Relaxed structures from a DFT study of these cases:
- MoCl5 adsorbed on a full inhibitor layer of 1-hexyne (bound by BuCCH → C6H9* + ½ H2; 5.6 per nm²) on bare TiN(100)
- the reaction MoCl5 → MoCl4* + Cl* at a full inhibitor layer of 1-hexyne (bound by BuCCH → C6H9* + ½ H2; 5.6 per nm²) on bare TiN(100)
- the reaction MoCl5 → MoCl5* (between the inhibitors) at a full inhibitor layer of 1-hexyne (bound by BuCCH → C6H9* + ½ H2; 5.6 per nm²) on bare TiN(100)
- MoCl5 adsorbed on a full inhibitor layer of 1-hexyne (bound by BuCCH → C6H9* + ½ H2; 5.6 per nm²), less one molecule per cell, on bare TiN(100)
- the reaction MoCl5 → MoCl4* + Cl* at a full inhibitor layer of 1-hexyne (bound by BuCCH → C6H9* + ½ H2; 5.6 per nm²), less one molecule per cell, on bare TiN(100)

They can include metastable forms and reference structures, such as a clean host or a free molecule. Learned potentials proposed many of the starting structures, and made any amorphous part.

A slab (C60Cl5H90MoN80Ti80), relaxed in r2SCAN+rVV10 with the first 80 atoms held:
316
Lattice="13.3585 0 0 0 13.3585 0 0 0 32.5" pbc="T T F"
N 0 0 6
N 6.679 0 6
Ti 4.676 0.668 6
Ti 11.355 0.668 6
N 2.672 1.336 6
N 9.351 1.336 6
Ti 0.668 2.004 6
Ti 7.347 2.004 6
N 5.343 2.672 6
N 12.023 2.672 6
Ti 3.34 3.34 6
Ti 10.019 3.34 6
N 1.336 4.008 6
N 8.015 4.008 6
Ti 6.011 4.676 6
Ti 12.691 4.676 6
N 4.008 5.343 6
N 10.687 5.343 6
Ti 2.004 6.011 6
Ti 8.683 6.011 6
N 0 6.679 6
N 6.679 6.679 6
Ti 4.676 7.347 6
Ti 11.355 7.347 6
N 2.672 8.015 6
N 9.351 8.015 6
Ti 0.668 8.683 6
Ti 7.347 8.683 6
N 5.343 9.351 6
N 12.023 9.351 6
Ti 3.34 10.019 6
Ti 10.019 10.019 6
N 1.336 10.687 6
N 8.015 10.687 6
Ti 6.011 11.355 6
Ti 12.691 11.355 6
N 4.008 12.023 6
N 10.687 12.023 6
Ti 2.004 12.691 6
Ti 8.683 12.691 6
Ti 0 0 8.112
Ti 6.679 0 8.112
N 4.676 0.668 8.112
N 11.355 0.668 8.112
Ti 2.672 1.336 8.112
Ti 9.351 1.336 8.112
N 0.668 2.004 8.112
N 7.347 2.004 8.112
Ti 5.343 2.672 8.112
Ti 12.023 2.672 8.112
N 3.34 3.34 8.112
N 10.019 3.34 8.112
Ti 1.336 4.008 8.112
Ti 8.015 4.008 8.112
N 6.011 4.676 8.112
N 12.691 4.676 8.112
Ti 4.008 5.343 8.112
Ti 10.687 5.343 8.112
N 2.004 6.011 8.112
N 8.683 6.011 8.112
Ti 0 6.679 8.112
Ti 6.679 6.679 8.112
N 4.676 7.347 8.112
N 11.355 7.347 8.112
Ti 2.672 8.015 8.112
Ti 9.351 8.015 8.112
N 0.668 8.683 8.112
N 7.347 8.683 8.112
Ti 5.343 9.351 8.112
Ti 12.023 9.351 8.112
N 3.34 10.019 8.112
N 10.019 10.019 8.112
Ti 1.336 10.687 8.112
Ti 8.015 10.687 8.112
N 6.011 11.355 8.112
N 12.691 11.355 8.112
Ti 4.008 12.023 8.112
Ti 10.687 12.023 8.112
N 2.004 12.691 8.112
N 8.683 12.691 8.112
Ti 11.332 0.645 10.245
Ti 4.664 0.671 10.227
N 2.662 1.338 10.244
Ti 0.663 1.998 10.247
Ti 7.361 1.983 10.234
Ti 3.339 3.339 10.222
Ti 9.998 3.336 10.249
N 1.332 4.012 10.244
N 8.007 4 10.24
Ti 6.016 4.672 10.229
Ti 12.675 4.711 10.232
N 4.011 5.345 10.237
Ti 2.013 6.023 10.227
Ti 8.707 5.998 10.239
N 0.004 6.695 10.247
Ti 4.679 7.351 10.229
Ti 11.357 7.353 10.246
Ti 0.648 8.693 10.241
Ti 7.358 8.69 10.235
N 5.351 9.352 10.244
Ti 3.346 10.023 10.23
Ti 10.038 10.029 10.237
N 8.024 10.687 10.242
Ti 6.026 11.353 10.231
Ti 12.677 11.354 10.237
N 10.688 12.018 10.198
Ti 1.985 12.698 10.237
Ti 8.703 12.683 10.244
N 6.678 13.354 10.246
N 13.347 0.005 10.252
N 9.35 1.326 10.26
N 5.347 2.669 10.252
N 12.018 2.679 10.29
N 10.686 5.343 10.285
N 6.69 6.68 10.253
N 2.67 8.025 10.251
N 9.357 8.012 10.261
N 12.022 9.352 10.279
N 1.335 10.69 10.25
N 4.006 12.025 10.252
Ti 1.356 4.018 12.242
N 12.758 4.717 12.23
Ti 13.315 0.011 12.329
N 4.649 0.681 12.287
N 11.335 0.668 12.265
N 7.33 1.974 12.297
Ti 5.321 2.679 12.257
N 3.335 3.339 12.3
N 9.951 3.286 12.25
N 6.013 4.675 12.294
N 2.036 6.022 12.293
N 8.676 5.973 12.306
Ti 6.678 6.677 12.253
N 4.679 7.339 12.308
Ti 2.684 8.022 12.256
N 0.668 8.693 12.33
N 7.359 8.677 12.314
N 3.361 10.024 12.296
N 10.012 10.015 12.257
Ti 8.035 10.699 12.328
N 6.009 11.35 12.311
N 12.705 11.358 12.254
Ti 4.009 12.028 12.257
N 1.997 12.695 12.316
N 8.696 12.687 12.267
Ti 9.383 1.252 12.437
N 0.638 2.034 12.362
Ti 12.009 2.748 12.399
N 11.376 7.345 12.359
Ti 6.639 0.029 12.527
Ti 2.662 1.344 12.527
Ti 7.996 3.977 12.539
Ti 10.69 5.327 12.473
Ti 4.017 5.36 12.5
Ti 0.013 6.694 12.535
Ti 9.352 7.99 12.526
Ti 5.35 9.361 12.519
Ti 12.018 9.388 12.455
Ti 1.364 10.699 12.522
Ti 10.771 11.866 12.967
C 11.243 4.283 14.219
C 6.262 0.045 14.513
C 4.115 5.144 14.525
C 9.333 7.611 14.535
C 5.347 9.147 14.547
C 11.48 10.293 14.473
C 1.597 10.522 14.537
C 2.617 1.305 14.567
C 7.816 3.783 14.561
C 0.318 6.517 14.571
Cl 8.462 10.959 14.644
Cl 12.675 13.074 14.657
Cl 9.551 0.956 14.786
C 11.798 3.466 14.962
C 4.223 4.567 15.604
C 9.276 6.948 15.569
C 1.904 10.009 15.61
Mo 10.654 11.811 15.637
C 5.793 13.035 15.587
C 2.292 0.971 15.704
C 7.746 3.377 15.721
C 0.753 6.154 15.663
C 5.5 8.696 15.679
C 11.488 10.055 15.798
H 0.093 2.706 16.003
H 11.993 1.744 16.146
C 12.359 2.773 16.104
H 12.556 8.309 16.223
H 9.517 5.102 16.448
H 2.982 8.57 16.635
H 4.795 2.911 16.712
C 9.154 6.097 16.734
C 11.855 8.984 16.731
H 2.439 5.84 16.804
H 10.933 8.41 16.849
C 2.18 9.292 16.834
H 5.464 11.407 16.791
C 5.276 12.489 16.818
H 4.185 12.607 16.825
C 4.275 3.866 16.865
H 1.263 4.549 16.873
C 1.363 5.643 16.88
H 8.083 5.972 16.945
H 5.984 7.095 16.9
C 1.817 0.482 16.98
H 0.726 0.586 17.007
C 5.739 8.161 17.002
H 1.289 8.697 17.05
H 1.985 12.756 17.006
C 7.665 3.003 17.118
H 3.254 3.588 17.145
H 7.766 8.855 17.124
H 8.336 0.951 17.254
H 6.641 2.682 17.331
H 9.632 2.104 17.368
C 11.982 3.487 17.409
H 12.295 4.532 17.356
Cl 9.038 11.518 17.372
H 10.893 3.501 17.489
Cl 11.86 12.758 17.471
H 4.813 8.2 17.591
C 8.602 1.921 17.676
H 7.819 3.911 17.716
C 6.867 8.887 17.746
H 5.94 4.917 17.755
H 10.943 6.587 17.837
H 6.616 9.947 17.838
H 3.518 10.585 17.937
C 4.911 4.653 18.016
C 9.862 6.567 18.007
H 13.112 10.222 17.967
H 5.687 0.803 18.12
H 4.381 5.604 18.137
C 12.399 9.404 18.103
C 2.527 10.141 18.065
H 1.815 10.969 18.141
H 6.959 12.949 18.073
C 5.876 13.083 18.097
H 3.497 1.038 18.238
C 2.407 1.131 18.234
H 2.199 2.206 18.215
C 0.864 6.182 18.226
H 9.559 7.592 18.232
H 13.141 6.045 18.324
H 1.04 7.254 18.26
H 0.323 2.825 18.516
H 12.966 8.552 18.486
H 12.331 1.721 18.556
C 12.593 2.781 18.609
H 10.781 10.623 18.848
H 9.99 4.682 19.015
H 7.432 7.252 19.017
C 7.158 8.305 19.124
C 8.499 1.896 19.198
H 5.42 2.925 19.189
C 9.563 5.67 19.197
C 11.405 9.798 19.185
C 4.88 3.87 19.321
H 8.481 5.515 19.281
H 2.663 5.669 19.272
H 3.154 8.466 19.263
C 2.467 9.317 19.345
H 5.482 11.345 19.269
C 5.303 12.423 19.34
H 0.726 0.564 19.447
H 1.41 4.454 19.39
C 1.584 5.536 19.403
H 1.465 8.891 19.428
H 10.734 8.957 19.389
H 4.216 12.547 19.352
C 1.819 0.529 19.503
H 7.454 1.73 19.482
H 3.845 3.592 19.548
H 8.04 8.817 19.523
H 2.079 12.826 19.55
H 9.114 13.197 19.517
H 10.428 0.987 19.598
H 8.754 2.889 19.589
H 5.148 7.832 19.815
C 9.377 0.842 19.856
C 12.173 3.345 19.957
H 12.335 4.423 20.007
C 6.018 8.414 20.127
H 11.115 3.161 20.152
H 6.508 4.927 20.289
H 5.697 9.45 20.254
H 12.777 11.063 20.276
H 11.156 6.488 20.418
C 5.472 4.641 20.49
C 10.095 6.239 20.503
C 12.131 10.199 20.462
C 2.755 10.103 20.615
H 3.734 10.583 20.585
C 5.899 12.949 20.637
H 5.733 0.667 20.739
H 4.91 5.558 20.681
H 6.976 12.778 20.671
C 2.3 1.235 20.762
H 3.39 1.204 20.839
H 2.001 2.288 20.757
H 12.74 2.884 20.77
C 1.175 6.109 20.754
H 1.447 7.163 20.833
H 9.568 7.159 20.771
H 12.762 9.386 20.839
H 2.005 10.883 20.765
H 9.286 0.877 20.944
H 0.098 6.035 20.912
H 6.321 8.037 21.106
H 9.982 5.533 21.328
H 11.432 10.472 21.254
H 5.464 4.048 21.407
H 2.731 9.453 21.493
H 5.451 12.463 21.507
H 1.665 5.577 21.572
H 1.887 0.778 21.663

A slab (C60Cl5H90MoN80Ti80, net moment 1 μB), relaxed in r2SCAN+rVV10 with the first 80 atoms held:
316
Lattice="13.3585 0 0 0 13.3585 0 0 0 32.5" pbc="T T F"
N 0 0 6
N 6.679 0 6
Ti 4.676 0.668 6
Ti 11.355 0.668 6
N 2.672 1.336 6
N 9.351 1.336 6
Ti 0.668 2.004 6
Ti 7.347 2.004 6
N 5.343 2.672 6
N 12.023 2.672 6
Ti 3.34 3.34 6
Ti 10.019 3.34 6
N 1.336 4.008 6
N 8.015 4.008 6
Ti 6.011 4.676 6
Ti 12.691 4.676 6
N 4.008 5.343 6
N 10.687 5.343 6
Ti 2.004 6.011 6
Ti 8.683 6.011 6
N 0 6.679 6
N 6.679 6.679 6
Ti 4.676 7.347 6
Ti 11.355 7.347 6
N 2.672 8.015 6
N 9.351 8.015 6
Ti 0.668 8.683 6
Ti 7.347 8.683 6
N 5.343 9.351 6
N 12.023 9.351 6
Ti 3.34 10.019 6
Ti 10.019 10.019 6
N 1.336 10.687 6
N 8.015 10.687 6
Ti 6.011 11.355 6
Ti 12.691 11.355 6
N 4.008 12.023 6
N 10.687 12.023 6
Ti 2.004 12.691 6
Ti 8.683 12.691 6
Ti 0 0 8.112
Ti 6.679 0 8.112
N 4.676 0.668 8.112
N 11.355 0.668 8.112
Ti 2.672 1.336 8.112
Ti 9.351 1.336 8.112
N 0.668 2.004 8.112
N 7.347 2.004 8.112
Ti 5.343 2.672 8.112
Ti 12.023 2.672 8.112
N 3.34 3.34 8.112
N 10.019 3.34 8.112
Ti 1.336 4.008 8.112
Ti 8.015 4.008 8.112
N 6.011 4.676 8.112
N 12.691 4.676 8.112
Ti 4.008 5.343 8.112
Ti 10.687 5.343 8.112
N 2.004 6.011 8.112
N 8.683 6.011 8.112
Ti 0 6.679 8.112
Ti 6.679 6.679 8.112
N 4.676 7.347 8.112
N 11.355 7.347 8.112
Ti 2.672 8.015 8.112
Ti 9.351 8.015 8.112
N 0.668 8.683 8.112
N 7.347 8.683 8.112
Ti 5.343 9.351 8.112
Ti 12.023 9.351 8.112
N 3.34 10.019 8.112
N 10.019 10.019 8.112
Ti 1.336 10.687 8.112
Ti 8.015 10.687 8.112
N 6.011 11.355 8.112
N 12.691 11.355 8.112
Ti 4.008 12.023 8.112
Ti 10.687 12.023 8.112
N 2.004 12.691 8.112
N 8.683 12.691 8.112
N 6.67 -0.001 10.247
Ti 4.665 0.67 10.228
Ti 11.355 0.665 10.24
N 2.668 1.34 10.244
Ti 0.669 1.982 10.243
Ti 7.354 1.993 10.228
N 5.346 2.671 10.249
Ti 3.343 3.338 10.22
Ti 9.998 3.347 10.241
N 1.333 4.006 10.245
N 8.006 4.004 10.236
Ti 6.011 4.674 10.225
Ti 12.68 4.71 10.23
N 4.009 5.342 10.234
Ti 2.011 6.02 10.222
Ti 8.703 6.001 10.234
N 0.006 6.691 10.24
Ti 4.672 7.345 10.221
Ti 11.354 7.325 10.232
N 2.674 8.021 10.246
N 9.354 8.01 10.248
Ti 0.669 8.682 10.231
Ti 7.352 8.695 10.234
N 5.345 9.349 10.245
Ti 3.338 10.025 10.227
Ti 10.001 10.022 10.237
N 1.341 10.691 10.248
Ti 6.029 11.348 10.233
Ti 12.715 11.382 10.232
Ti 1.981 12.707 10.236
Ti 8.667 12.685 10.233
N 13.352 0.01 10.271
N 9.351 1.33 10.262
N 12.02 2.683 10.294
N 10.685 5.339 10.282
N 6.686 6.681 10.254
N 12.021 9.355 10.255
N 8.015 10.687 10.259
N 4.004 12.025 10.255
N 10.689 12.018 10.251
Ti 1.357 4.021 12.235
N 12.764 4.723 12.232
Ti 12.035 9.347 12.244
N 4.652 0.679 12.284
N 11.347 0.685 12.298
N 7.332 1.994 12.299
Ti 5.334 2.682 12.257
N 3.338 3.338 12.295
N 9.954 3.305 12.26
N 6.002 4.683 12.296
N 2.024 6.017 12.299
N 8.673 5.98 12.292
Ti 6.671 6.68 12.256
N 4.665 7.319 12.278
N 11.386 7.341 12.325
Ti 2.676 8.019 12.254
N 0.672 8.697 12.318
N 7.356 8.675 12.305
N 3.362 10.016 12.282
N 10.016 9.987 12.305
N 5.985 11.348 12.322
N 12.721 11.336 12.291
Ti 4.008 12.018 12.256
N 2.008 12.703 12.312
N 8.667 12.686 12.294
Ti 9.34 1.307 12.374
N 0.663 2.039 12.351
Ti 11.997 2.725 12.386
Ti 7.999 10.691 12.383
Ti 10.692 12.007 12.413
Ti 6.646 0.034 12.514
Ti 13.35 0.023 12.479
Ti 8 4.004 12.514
Ti 10.692 5.324 12.489
Ti 4.015 5.356 12.509
Ti 0.013 6.695 12.546
Ti 9.358 8.018 12.49
Ti 5.333 9.345 12.492
Ti 1.346 10.693 12.531
Ti 2.695 1.354 12.56
C 11.275 4.302 14.239
C 10.805 11.511 14.437
C 6.31 0.166 14.514
C 7.819 3.932 14.539
C 4.037 5.136 14.539
C 9.425 7.637 14.487
C 5.322 8.876 14.479
C 1.745 10.561 14.539
C 2.779 1.344 14.601
C 0.277 6.698 14.589
Cl 13.159 13.309 14.714
Cl 9.504 0.972 14.82
Cl 7.917 10.783 14.811
C 11.887 3.559 15.011
H 12.698 9.512 15.232
C 9.457 6.988 15.529
C 5.472 8.241 15.519
C 11.096 10.83 15.538
C 4.032 4.568 15.628
C 2.278 10.291 15.615
C 5.943 13.187 15.636
C 2.449 1.017 15.742
C 7.652 3.678 15.729
C 0.738 6.529 15.717
H 0.299 2.94 15.939
C 11.991 9.777 16.031
Mo 9.685 12.117 15.983
C 12.574 2.946 16.13
H 12.27 1.9 16.229
H 11.387 8.885 16.23
H 9.925 5.259 16.569
H 6.066 6.565 16.58
H 4.02 9.803 16.596
H 4.485 2.886 16.748
C 9.481 6.244 16.764
C 5.701 7.58 16.784
C 2.946 9.823 16.813
C 3.969 3.847 16.88
H 2.464 6.484 16.851
H 5.836 11.557 16.884
H 4.443 12.631 16.942
C 5.539 12.616 16.898
H 1.898 12.787 16.932
C 1.893 0.524 16.991
H 0.83 0.791 17.011
C 1.408 6.206 16.965
H 2.661 8.77 16.95
C 7.493 3.401 17.137
H 2.922 3.574 17.058
H 1.412 5.112 17.061
H 8.446 6.058 17.07
H 7.624 8.463 17.059
H 13.17 11.193 17.142
H 6.504 2.962 17.307
H 12.483 4.749 17.323
H 4.747 7.457 17.313
H 0.299 9.52 17.302
C 12.786 10.176 17.278
H 8.397 1.469 17.407
H 9.54 2.774 17.445
C 12.269 3.683 17.442
Cl 10.999 13.337 17.49
H 11.199 3.602 17.642
H 11.263 7.105 17.597
C 6.714 8.339 17.649
H 7.497 4.352 17.687
C 8.541 2.485 17.775
H 6.35 9.356 17.83
Cl 8.76 10.961 17.815
H 5.545 4.898 17.908
C 10.22 6.958 17.897
H 9.794 7.959 18.025
C 4.52 4.588 18.103
C 2.725 10.566 18.135
H 3.197 11.547 18.078
H 7.21 13.255 18.101
H 5.821 0.971 18.185
H 3.953 5.508 18.249
H 0.86 7.888 18.221
C 6.12 13.276 18.152
H 3.602 0.768 18.308
C 2.533 0.993 18.299
C 0.868 6.796 18.276
H 1.666 10.736 18.313
H 2.458 2.078 18.359
H 0.76 3.207 18.415
H 13.186 6.491 18.421
H 11.119 10.685 18.529
H 12.857 2.008 18.621
C 13.045 3.086 18.605
C 12.013 10.067 18.581
H 11.667 9.037 18.7
H 7.173 6.581 18.796
C 7.037 7.654 18.975
H 10.709 5.246 19.092
H 4.407 9.644 19.059
H 4.955 2.78 19.181
C 10.158 6.182 19.205
C 8.429 2.531 19.293
H 2.75 6.662 19.291
H 8.001 8.031 19.326
H 2.918 8.758 19.252
C 3.343 9.767 19.272
H 5.954 11.504 19.34
C 4.47 3.746 19.369
H 9.121 5.897 19.408
H 4.567 12.567 19.441
C 5.66 12.558 19.411
C 1.856 0.385 19.522
H 0.775 0.539 19.45
H 1.74 5.251 19.495
C 1.715 6.347 19.462
H 2.001 12.662 19.523
H 7.392 2.321 19.579
H 3.429 3.512 19.61
H 8.629 3.556 19.63
H 9.165 0.533 19.709
H 13.169 11.502 19.722
H 10.403 1.765 19.761
H 5.021 7.508 19.8
C 12.823 10.468 19.802
H 0.342 9.829 19.921
C 9.359 1.564 20.009
C 12.699 3.68 19.962
H 12.857 4.76 19.978
C 6.019 7.846 20.089
H 11.652 3.5 20.217
H 11.729 7.298 20.206
H 6.163 4.684 20.344
C 10.703 6.97 20.387
H 5.946 8.899 20.37
C 5.124 4.424 20.561
H 10.108 7.87 20.566
C 3.168 10.346 20.67
H 12.229 10.387 20.714
H 7.298 13.083 20.728
C 6.21 13.156 20.696
H 5.945 0.855 20.784
C 2.373 0.968 20.83
H 13.311 3.241 20.753
H 4.602 5.347 20.824
C 1.257 6.894 20.806
H 1.233 7.985 20.801
H 3.638 11.325 20.77
H 3.457 0.853 20.915
H 2.151 2.036 20.901
H 2.115 10.461 20.93
H 6.309 7.285 20.98
H 9.244 1.636 21.093
H 0.256 6.545 21.065
H 10.699 6.374 21.303
H 5.118 3.776 21.44
H 3.622 9.687 21.415
H 1.932 6.581 21.605
H 5.813 12.642 21.574
H 1.917 0.477 21.692

A slab (C54Cl5H81MoN80Ti80, net moment 1.8 μB), relaxed in r2SCAN+rVV10 with the first 80 atoms held:
301
Lattice="13.3585 0 0 0 13.3585 0 0 0 30" pbc="T T F"
N 0 0 6
N 6.679 0 6
Ti 4.676 0.668 6
Ti 11.355 0.668 6
N 2.672 1.336 6
N 9.351 1.336 6
Ti 0.668 2.004 6
Ti 7.347 2.004 6
N 5.343 2.672 6
N 12.023 2.672 6
Ti 3.34 3.34 6
Ti 10.019 3.34 6
N 1.336 4.008 6
N 8.015 4.008 6
Ti 6.011 4.676 6
Ti 12.691 4.676 6
N 4.008 5.343 6
N 10.687 5.343 6
Ti 2.004 6.011 6
Ti 8.683 6.011 6
N 0 6.679 6
N 6.679 6.679 6
Ti 4.676 7.347 6
Ti 11.355 7.347 6
N 2.672 8.015 6
N 9.351 8.015 6
Ti 0.668 8.683 6
Ti 7.347 8.683 6
N 5.343 9.351 6
N 12.023 9.351 6
Ti 3.34 10.019 6
Ti 10.019 10.019 6
N 1.336 10.687 6
N 8.015 10.687 6
Ti 6.011 11.355 6
Ti 12.691 11.355 6
N 4.008 12.023 6
N 10.687 12.023 6
Ti 2.004 12.691 6
Ti 8.683 12.691 6
Ti 0 0 8.112
Ti 6.679 0 8.112
N 4.676 0.668 8.112
N 11.355 0.668 8.112
Ti 2.672 1.336 8.112
Ti 9.351 1.336 8.112
N 0.668 2.004 8.112
N 7.347 2.004 8.112
Ti 5.343 2.672 8.112
Ti 12.023 2.672 8.112
N 3.34 3.34 8.112
N 10.019 3.34 8.112
Ti 1.336 4.008 8.112
Ti 8.015 4.008 8.112
N 6.011 4.676 8.112
N 12.691 4.676 8.112
Ti 4.008 5.343 8.112
Ti 10.687 5.343 8.112
N 2.004 6.011 8.112
N 8.683 6.011 8.112
Ti 0 6.679 8.112
Ti 6.679 6.679 8.112
N 4.676 7.347 8.112
N 11.355 7.347 8.112
Ti 2.672 8.015 8.112
Ti 9.351 8.015 8.112
N 0.668 8.683 8.112
N 7.347 8.683 8.112
Ti 5.343 9.351 8.112
Ti 12.023 9.351 8.112
N 3.34 10.019 8.112
N 10.019 10.019 8.112
Ti 1.336 10.687 8.112
Ti 8.015 10.687 8.112
N 6.011 11.355 8.112
N 12.691 11.355 8.112
Ti 4.008 12.023 8.112
Ti 10.687 12.023 8.112
N 2.004 12.691 8.112
N 8.683 12.691 8.112
N -0.001 0.002 10.245
N 6.681 0.002 10.248
Ti 4.683 0.669 10.234
Ti 11.354 0.675 10.23
N 2.672 1.342 10.249
Ti 0.661 2.008 10.231
Ti 7.344 2.007 10.233
N 12.021 2.674 10.246
Ti 3.336 3.334 10.236
Ti 10.018 3.342 10.232
N 8.014 4.009 10.248
Ti 6.013 4.68 10.235
Ti 12.69 4.68 10.233
N 4.008 5.341 10.25
Ti 2.014 6.015 10.238
Ti 8.681 6.011 10.232
Ti 4.669 7.343 10.238
Ti 11.35 7.352 10.232
N 9.349 8.015 10.243
Ti 0.659 8.648 10.229
Ti 7.341 8.686 10.232
N 12.023 9.353 10.244
Ti 3.373 10.005 10.231
Ti 10.016 10.014 10.228
Ti 6.009 11.363 10.231
Ti 12.659 11.366 10.22
N 4.006 12.024 10.249
N 10.68 12.025 10.247
Ti 2.014 12.723 10.222
Ti 8.687 12.694 10.232
N 9.349 1.34 10.251
N 5.342 2.676 10.253
N 1.335 4.011 10.254
N 10.685 5.346 10.252
N 0 6.673 10.25
N 6.678 6.682 10.254
N 2.672 8.017 10.253
N 5.348 9.35 10.252
N 1.337 10.685 10.252
N 8.013 10.69 10.251
Ti 13.354 0.002 12.247
Ti 1.333 10.685 12.232
N 4.685 0.673 12.318
N 11.344 0.66 12.304
Ti 9.349 1.342 12.255
N 0.674 2.007 12.314
N 7.339 1.999 12.313
Ti 5.34 2.678 12.258
N 3.328 3.326 12.317
N 10.028 3.345 12.315
Ti 1.335 4.01 12.259
N 6.022 4.681 12.315
N 12.678 4.658 12.305
Ti 10.683 5.347 12.257
N 2.015 6.013 12.32
N 8.676 6.007 12.316
Ti 6.68 6.687 12.261
N 4.667 7.337 12.316
N 11.362 7.352 12.306
Ti 2.672 8.02 12.271
N 0.664 8.689 12.344
N 7.369 8.687 12.298
Ti 12.02 9.362 12.251
N 10.01 10.017 12.309
Ti 8.014 10.694 12.255
N 6.005 11.35 12.309
N 12.708 11.356 12.304
Ti 4.005 12.03 12.253
N 1.99 12.671 12.306
N 8.694 12.696 12.313
N 3.339 10.028 12.362
Ti 6.677 0.015 12.539
Ti 2.66 1.336 12.523
Ti 12.02 2.684 12.535
Ti 8.011 4.022 12.539
Ti 4.007 5.354 12.542
Ti 13.348 6.691 12.517
Ti 9.349 8.033 12.527
Ti 5.348 9.367 12.533
Ti 10.677 12.033 12.516
C 2.671 0.987 14.545
C 13.355 6.395 14.534
C 9.439 7.86 14.545
C 5.582 9.092 14.536
C 10.854 11.82 14.546
C 12.071 2.438 14.557
C 8.089 3.807 14.563
C 4.093 5.085 14.557
C 6.792 13.15 14.555
H 1.998 8.02 14.787
H 13.092 9.24 14.799
H 0.62 10.772 14.979
H 2.877 9.565 15.062
C 2.351 8.736 15.546
C 0.141 9.946 15.537
C 11.453 11.252 15.457
C 7.088 12.481 15.545
C 2.778 0.297 15.558
C 12.192 1.804 15.604
C 8.259 3.199 15.619
C 4.25 4.419 15.579
C 0.162 5.787 15.59
C 9.636 7.269 15.606
C 5.804 8.44 15.556
H 3.084 8.205 16.152
H 7.776 10.667 16.235
H 4.882 2.645 16.442
H 6.538 6.717 16.442
C 1.179 9.229 16.378
C 12.332 10.53 16.351
H 3.242 11.811 16.403
H 12.725 0.019 16.489
H 8.923 1.47 16.527
H 0.738 4.029 16.5
H 10.292 5.555 16.551
C 6.004 7.631 16.738
C 7.473 11.637 16.653
C 2.976 12.827 16.73
C 12.35 1.003 16.799
C 8.464 2.421 16.822
C 4.431 3.597 16.755
C 0.364 5.018 16.797
C 9.862 6.528 16.823
H 0.701 8.385 16.884
H 11.796 9.717 16.854
H 9.427 12.515 16.867
H 4.989 0.152 17.079
H 5.023 7.298 17.101
H 12.722 11.175 17.148
H 11.363 0.812 17.24
H 7.486 2.155 17.247
H 3.443 3.334 17.157
H 1.536 9.892 17.171
H 12.747 4.831 17.265
H 8.893 6.304 17.289
H 6.596 11.427 17.278
H 2.038 12.723 17.292
H 0.92 1.73 17.417
H 2.293 5.809 17.367
H 11.755 7.388 17.39
H 10.315 3.307 17.478
H 6.282 4.442 17.467
H 7.756 8.603 17.536
C 8.613 12.188 17.521
C 4.077 13.345 17.666
C 1.317 5.631 17.834
C 10.77 7.224 17.843
C 13.288 1.581 17.865
C 9.326 3.092 17.9
C 5.281 4.233 17.863
C 6.756 8.322 17.883
H 9.46 10.266 17.904
H 3.778 0.961 18.065
H 4.85 5.198 18.142
H 10.36 8.212 18.081
H 6.237 9.249 18.146
H 8.261 13.066 18.071
H 12.931 2.569 18.17
H 8.886 4.056 18.174
H 0.943 6.609 18.152
H 4.623 11.399 18.385
C 9.127 11.132 18.489
H 1.845 3.741 18.709
H 0.28 13.005 18.744
H 5.807 2.37 18.8
H 7.324 6.482 18.843
H 11.095 12.002 18.754
C 4.339 12.372 18.804
H 9.905 1.255 18.855
H 11.311 5.42 18.877
C 1.46 4.713 19.041
Cl 3.327 8.714 19.043
C 0.027 0.661 19.073
C 9.464 2.216 19.139
C 5.371 3.334 19.088
C 10.911 6.411 19.122
C 6.849 7.433 19.115
H 8.302 10.776 19.116
H 6.344 13.087 19.232
H 3.406 12.196 19.348
H 4.357 3.11 19.442
C 10.267 11.63 19.363
H 12.399 0.579 19.544
H 8.465 1.985 19.528
H 0.462 4.51 19.452
H 9.915 6.235 19.546
H 5.837 7.185 19.453
H 2.043 1.211 19.656
H 12.794 7.295 19.742
H 3.333 5.556 19.755
C 5.413 12.864 19.763
H 11.311 3.088 19.873
H 7.196 4.187 19.898
Cl 0.778 10.537 19.901
H 8.628 8.354 19.959
H 10.666 10.84 20.001
H 9.94 12.447 20.012
C 1.048 1.117 20.104
C 2.349 5.278 20.137
C 11.8 7.092 20.149
C 10.304 2.859 20.233
C 6.178 3.952 20.222
H 5.094 0.421 20.269
C 7.61 8.087 20.257
H 0.783 2.09 20.525
H 11.385 8.053 20.462
H 5.632 12.122 20.531
H 9.856 3.795 20.576
H 5.721 4.88 20.572
H 1.909 6.174 20.576
H 7.103 8.997 20.586
H 1.122 0.397 20.92
H 2.492 4.557 20.944
H 11.927 6.479 21.043
H 10.403 2.2 21.096
H 6.249 3.273 21.074
H 7.673 7.424 21.122
Mo 2.527 9.384 21.081
Cl 3.186 11.304 22.048
Cl 4.276 8.178 22.085
Cl 0.978 8.24 22.242
